Relaxed structures from a DFT study of N on O's site in ZnO (P63mc)

They can include metastable forms, forms that only their symmetry keeps from distorting, and reference structures, such as a clean host or a free molecule. Many lattices were held, and may come from another functional. Learned potentials proposed many of the starting structures, and made any amorphous part.

A supercell with the defect (1 N, 35 O and 36 Zn atoms, charge -1), relaxed in r2SCAN:
72
Lattice="1.6177 -8.4059 -5.2115 -1.6177 8.4059 -5.2115 9.7063 0 -5.2115" pbc="T T T"
O 8.09 -0.929 -13.644
Zn 9.726 -1.85 -13.016
Zn 8.117 0.947 -13.014
O 4.855 0.92 -11.055
O 8.069 6.541 -11.055
O 8.098 -4.673 -11.041
O 6.486 -1.855 -11.041
O 9.702 -1.902 -11.044
O 8.057 0.952 -11.043
O 6.452 3.743 -11.037
Zn 1.621 -0.936 -10.462
Zn 3.224 1.855 -10.459
Zn 6.489 -3.723 -10.414
Zn 9.72 -3.748 -10.41
Zn 4.855 -0.941 -10.414
Zn 8.118 -0.913 -10.431
Zn 6.454 1.872 -10.411
Zn 4.835 4.678 -10.41
Zn 8.075 4.679 -10.414
O 3.234 -3.731 -8.454
O 1.616 -0.942 -8.5
O -0.001 1.867 -8.497
O 3.238 1.868 -8.497
O 8.101 -6.538 -8.434
O 6.48 -3.723 -8.435
O 9.705 -3.75 -8.433
O 4.846 -0.933 -8.435
O 8.084 -0.933 -8.447
O 6.452 1.873 -8.435
O 1.622 4.648 -8.434
O 4.848 4.673 -8.433
O 8.076 4.682 -8.438
Zn 6.479 -7.477 -7.821
Zn 1.614 -4.661 -7.826
Zn 4.852 -4.661 -7.825
Zn 8.086 -4.674 -7.803
Zn 3.211 -1.86 -7.812
Zn 6.467 -1.856 -7.806
Zn 9.702 -1.875 -7.822
Zn 4.823 0.942 -7.804
Zn 8.076 0.938 -7.822
Zn 0.003 3.706 -7.805
Zn 3.237 3.703 -7.803
Zn 6.468 3.739 -7.806
Zn 1.622 6.521 -7.821
Zn 4.856 6.541 -7.806
Zn 1.618 0.929 -7.749
O 3.239 -7.484 -5.898
O 1.622 -4.677 -5.846
O 4.856 -4.671 -5.846
O 3.242 -1.908 -5.838
O 6.464 -1.862 -5.828
N 1.619 0.935 -5.833
O 4.885 0.942 -5.833
O 8.087 0.927 -5.844
O -0.028 3.761 -5.834
O 3.27 3.76 -5.831
O 1.633 6.525 -5.843
Zn 1.634 -6.555 -5.247
Zn 3.235 -3.755 -5.2
Zn 1.621 -0.876 -5.233
Zn 4.824 -0.923 -5.221
Zn 8.082 -0.929 -5.198
Zn 0.054 1.842 -5.23
Zn 3.185 1.841 -5.229
Zn 6.481 1.867 -5.199
Zn 1.619 4.645 -5.225
O 1.62 -0.97 -3.216
O 4.857 -0.941 -3.237
O -0.029 1.884 -3.214
O 3.265 1.884 -3.213
Zn 1.618 0.931 -2.686

A supercell with the defect (1 N, 35 O and 36 Zn atoms, charge -1), relaxed in HSE06:
72
Lattice="1.6177 -8.4059 -5.2115 -1.6177 8.4059 -5.2115 9.7063 0 -5.2115" pbc="T T T"
O 8.088 -0.93 -13.645
Zn 9.724 -1.849 -13.018
Zn 8.116 0.945 -13.016
O 4.856 0.921 -11.054
O 8.068 6.54 -11.053
O 8.097 -4.672 -11.041
O 6.484 -1.857 -11.041
O 9.7 -1.9 -11.045
O 8.057 0.95 -11.043
O 6.453 3.742 -11.039
Zn 1.619 -0.935 -10.461
Zn 3.224 1.854 -10.458
Zn 6.487 -3.725 -10.415
Zn 9.72 -3.745 -10.413
Zn 4.854 -0.94 -10.416
Zn 8.116 -0.915 -10.432
Zn 6.457 1.871 -10.414
Zn 4.836 4.675 -10.413
Zn 8.076 4.677 -10.415
O 1.615 -0.943 -8.497
O -0.004 1.868 -8.495
O 3.241 1.869 -8.495
O 8.1 -6.538 -8.434
O 9.705 -3.751 -8.434
O 3.235 -3.731 -8.45
O 6.479 -3.723 -8.434
O 4.847 -0.932 -8.435
O 8.084 -0.934 -8.446
O 6.455 1.873 -8.435
O 1.621 4.649 -8.435
O 4.85 4.672 -8.434
O 8.077 4.681 -8.437
Zn 6.479 -7.477 -7.822
Zn 1.614 -4.662 -7.826
Zn 4.852 -4.662 -7.824
Zn 8.086 -4.674 -7.806
Zn 3.212 -1.857 -7.813
Zn 6.467 -1.857 -7.808
Zn 9.703 -1.877 -7.822
Zn 4.826 0.943 -7.806
Zn 8.079 0.937 -7.823
Zn 0.003 3.706 -7.806
Zn 3.236 3.705 -7.804
Zn 6.469 3.739 -7.808
Zn 1.621 6.521 -7.821
Zn 4.854 6.54 -7.808
Zn 1.619 0.931 -7.748
O 3.238 -7.483 -5.896
O 1.622 -4.676 -5.845
O 4.854 -4.672 -5.843
O 3.242 -1.906 -5.838
O 6.463 -1.864 -5.828
N 1.62 0.935 -5.83
O 4.886 0.941 -5.833
O 8.087 0.927 -5.843
O -0.027 3.763 -5.833
O 3.267 3.762 -5.831
O 1.63 6.526 -5.841
Zn 1.634 -6.554 -5.245
Zn 3.234 -3.751 -5.203
Zn 1.62 -0.874 -5.232
Zn 4.826 -0.923 -5.222
Zn 8.08 -0.93 -5.201
Zn 0.054 1.842 -5.23
Zn 3.186 1.841 -5.23
Zn 6.481 1.868 -5.201
Zn 1.619 4.647 -5.222
O 1.619 -0.971 -3.212
O 4.855 -0.941 -3.235
O -0.028 1.884 -3.211
O 3.266 1.884 -3.211
Zn 1.619 0.931 -2.687

A supercell with the defect (1 N, 35 O and 36 Zn atoms, charge -1), relaxed in PBEsol:
72
Lattice="1.6177 -8.4059 -5.2115 -1.6177 8.4059 -5.2115 9.7063 0 -5.2115" pbc="T T T"
O 8.089 -0.929 -13.645
Zn 9.725 -1.85 -13.016
Zn 8.115 0.946 -13.014
O 4.855 0.92 -11.055
O 8.069 6.541 -11.055
O 8.098 -4.673 -11.042
O 6.485 -1.855 -11.042
O 9.704 -1.9 -11.045
O 8.059 0.951 -11.043
O 6.454 3.743 -11.039
Zn 1.62 -0.937 -10.46
Zn 3.225 1.855 -10.456
Zn 6.488 -3.724 -10.414
Zn 9.72 -3.747 -10.411
Zn 4.855 -0.941 -10.414
Zn 8.117 -0.915 -10.431
Zn 6.455 1.872 -10.413
Zn 4.836 4.677 -10.411
Zn 8.075 4.678 -10.414
O 3.234 -3.73 -8.452
O 1.616 -0.939 -8.498
O -0.001 1.866 -8.494
O 3.236 1.867 -8.494
O 8.099 -6.538 -8.435
O 9.705 -3.75 -8.435
O 6.478 -3.723 -8.435
O 4.846 -0.932 -8.436
O 8.085 -0.934 -8.448
O 6.454 1.872 -8.437
O 1.621 4.648 -8.436
O 4.848 4.672 -8.435
O 8.077 4.681 -8.438
Zn 6.477 -7.477 -7.821
Zn 1.614 -4.662 -7.825
Zn 4.851 -4.663 -7.824
Zn 8.086 -4.674 -7.804
Zn 3.212 -1.858 -7.811
Zn 6.467 -1.856 -7.807
Zn 9.703 -1.876 -7.821
Zn 4.825 0.943 -7.804
Zn 8.078 0.937 -7.822
Zn 0.002 3.706 -7.804
Zn 3.236 3.704 -7.802
Zn 6.468 3.738 -7.807
Zn 1.622 6.521 -7.821
Zn 4.855 6.541 -7.807
Zn 1.618 0.929 -7.746
O 3.238 -7.483 -5.894
O 1.623 -4.677 -5.846
O 4.856 -4.672 -5.846
O 3.24 -1.906 -5.837
O 6.463 -1.863 -5.829
N 1.62 0.935 -5.834
O 4.883 0.942 -5.833
O 8.087 0.927 -5.844
O -0.027 3.76 -5.833
O 3.269 3.759 -5.831
O 1.632 6.526 -5.843
Zn 1.633 -6.554 -5.243
Zn 3.236 -3.752 -5.201
Zn 1.622 -0.871 -5.233
Zn 4.825 -0.923 -5.221
Zn 8.081 -0.929 -5.199
Zn 0.057 1.841 -5.231
Zn 3.182 1.84 -5.231
Zn 6.481 1.868 -5.2
Zn 1.62 4.646 -5.222
O 1.62 -0.969 -3.218
O 4.856 -0.941 -3.238
O -0.026 1.882 -3.217
O 3.262 1.883 -3.217
Zn 1.618 0.931 -2.68

A supercell with the defect (1 N, 35 O and 36 Zn atoms, charge -1), relaxed in RPBE:
72
Lattice="1.6177 -8.4059 -5.2115 -1.6177 8.4059 -5.2115 9.7063 0 -5.2115" pbc="T T T"
O 8.09 -0.928 -13.64
Zn 9.729 -1.845 -13.014
Zn 8.121 0.948 -13.011
O 4.855 0.916 -11.055
O 8.065 6.541 -11.055
O 8.1 -4.672 -11.039
O 6.489 -1.851 -11.038
O 9.708 -1.902 -11.041
O 8.058 0.958 -11.039
O 6.449 3.745 -11.034
Zn 1.621 -0.938 -10.472
Zn 3.221 1.851 -10.468
Zn 9.725 -3.75 -10.407
Zn 6.494 -3.719 -10.41
Zn 4.855 -0.943 -10.409
Zn 8.123 -0.91 -10.434
Zn 6.45 1.874 -10.409
Zn 4.831 4.68 -10.407
Zn 8.071 4.68 -10.411
O 3.233 -3.727 -8.454
O 1.615 -0.935 -8.507
O 0.004 1.862 -8.503
O 3.231 1.864 -8.504
O 8.103 -6.539 -8.43
O 9.706 -3.754 -8.431
O 6.48 -3.72 -8.431
O 4.845 -0.931 -8.431
O 8.085 -0.934 -8.449
O 6.449 1.873 -8.432
O 1.621 4.643 -8.431
O 4.845 4.672 -8.431
O 8.074 4.686 -8.434
Zn 6.481 -7.48 -7.822
Zn 1.614 -4.658 -7.828
Zn 4.85 -4.657 -7.826
Zn 8.084 -4.674 -7.8
Zn 3.207 -1.855 -7.812
Zn 6.468 -1.852 -7.803
Zn 9.701 -1.878 -7.823
Zn 4.818 0.945 -7.802
Zn 8.074 0.936 -7.824
Zn 0.002 3.699 -7.803
Zn 3.237 3.697 -7.8
Zn 6.467 3.74 -7.804
Zn 1.625 6.517 -7.821
Zn 4.854 6.541 -7.804
Zn 1.618 0.928 -7.746
O 3.24 -7.488 -5.913
O 1.624 -4.68 -5.848
O 4.855 -4.673 -5.847
O 3.237 -1.91 -5.837
O 6.46 -1.86 -5.825
N 1.621 0.936 -5.832
O 4.884 0.947 -5.83
O 8.086 0.925 -5.845
O -0.032 3.76 -5.831
O 3.275 3.76 -5.828
O 1.635 6.521 -5.842
Zn 1.638 -6.56 -5.255
Zn 3.235 -3.758 -5.196
Zn 1.623 -0.872 -5.234
Zn 4.819 -0.92 -5.224
Zn 8.079 -0.929 -5.194
Zn 0.057 1.842 -5.231
Zn 3.184 1.842 -5.231
Zn 6.485 1.87 -5.195
Zn 1.62 4.64 -5.226
O 1.621 -0.975 -3.219
O 4.856 -0.943 -3.24
O -0.031 1.886 -3.217
O 3.268 1.887 -3.217
Zn 1.619 0.93 -2.701
